Relaxed structures: Hf3VIr12

In Hf3VIr12, one Ir atom in 24 (site 2 of 5) was replaced by Pd or Au. All runs used one cell of 32 atoms, in which the atoms and the lattice relaxed.

Hf3VIr12 (P4/mmm), relaxed in r2SCAN:
{"group": "P4/mmm", "cell": {"a": 3.907, "c": 15.663}, "sites": [["Hf", "1a", 0, 0, 0], ["Hf", "2g", 0, 0, 0.2526], ["Ir", "1c", 0.5, 0.5, 0], ["Ir", "1d", 0.5, 0.5, 0.5], ["Ir", "2h", 0.5, 0.5, 0.2543], ["Ir", "4i", 0, 0.5, 0.1273], ["Ir", "4i", 0, 0.5, 0.3834], ["V", "1b", 0, 0, 0.5]]}

Hf3VIr12 (P4/mmm), relaxed in PBEsol:
{"group": "P4/mmm", "cell": {"a": 3.889, "c": 15.597}, "sites": [["Hf", "1a", 0, 0, 0], ["Hf", "2g", 0, 0, 0.2527], ["Ir", "1c", 0.5, 0.5, 0], ["Ir", "1d", 0.5, 0.5, 0.5], ["Ir", "2h", 0.5, 0.5, 0.2543], ["Ir", "4i", 0, 0.5, 0.1273], ["Ir", "4i", 0, 0.5, 0.3833], ["V", "1b", 0, 0, 0.5]]}

Pd substituting for Ir (site 2 of 5) in Hf3VIr12 (P4/mmm), 1 in 24, relaxed in r2SCAN:
{"group": "I4/mmm", "cell": {"a": 5.532, "c": 31.26}, "sites": [["Hf", "4d", 0, 0.5, 0.25], ["Hf", "8g", 0, 0.5, 0.1237], ["Ir", "2a", 0, 0, 0], ["Ir", "4e", 0, 0, 0.1223], ["Ir", "4e", 0, 0, 0.2499], ["Ir", "4e", 0, 0, 0.3772], ["Ir", "16m", 0.2494, 0.2494, 0.4416], ["Ir", "16m", 0.2499, 0.2499, 0.1863], ["Pd", "2b", 0, 0, 0.5], ["V", "4c", 0, 0.5, 0]]}

Pd substituting for Ir (site 2 of 5) in Hf3VIr12 (P4/mmm), 1 in 24, relaxed in PBEsol:
{"group": "I4/mmm", "cell": {"a": 5.504, "c": 31.146}, "sites": [["Hf", "4d", 0, 0.5, 0.25], ["Hf", "8g", 0, 0.5, 0.1237], ["Ir", "2a", 0, 0, 0], ["Ir", "4e", 0, 0, 0.1223], ["Ir", "4e", 0, 0, 0.2498], ["Ir", "4e", 0, 0, 0.3772], ["Ir", "16m", 0.2494, 0.2494, 0.4416], ["Ir", "16m", 0.25, 0.25, 0.1863], ["Pd", "2b", 0, 0, 0.5], ["V", "4c", 0, 0.5, 0]]}

Au substituting for Ir (site 2 of 5) in Hf3VIr12 (P4/mmm), 1 in 24, relaxed in r2SCAN:
{"group": "I4/mmm", "cell": {"a": 5.543, "c": 31.28}, "sites": [["Au", "2b", 0, 0, 0.5], ["Hf", "4d", 0, 0.5, 0.25], ["Hf", "8g", 0, 0.5, 0.1243], ["Ir", "2a", 0, 0, 0], ["Ir", "4e", 0, 0, 0.1223], ["Ir", "4e", 0, 0, 0.2498], ["Ir", "4e", 0, 0, 0.3771], ["Ir", "16m", 0.2491, 0.2491, 0.0589], ["Ir", "16m", 0.2499, 0.2499, 0.1864], ["V", "4c", 0, 0.5, 0]]}

Au substituting for Ir (site 2 of 5) in Hf3VIr12 (P4/mmm), 1 in 24, relaxed in PBEsol:
{"group": "I4/mmm", "cell": {"a": 5.515, "c": 31.169}, "sites": [["Au", "2b", 0, 0, 0.5], ["Hf", "4d", 0, 0.5, 0.25], ["Hf", "8g", 0, 0.5, 0.1242], ["Ir", "2a", 0, 0, 0], ["Ir", "4e", 0, 0, 0.1224], ["Ir", "4e", 0, 0, 0.2498], ["Ir", "4e", 0, 0, 0.3771], ["Ir", "16m", 0.2491, 0.2491, 0.059], ["Ir", "16m", 0.2499, 0.2499, 0.1864], ["V", "4c", 0, 0.5, 0]]}
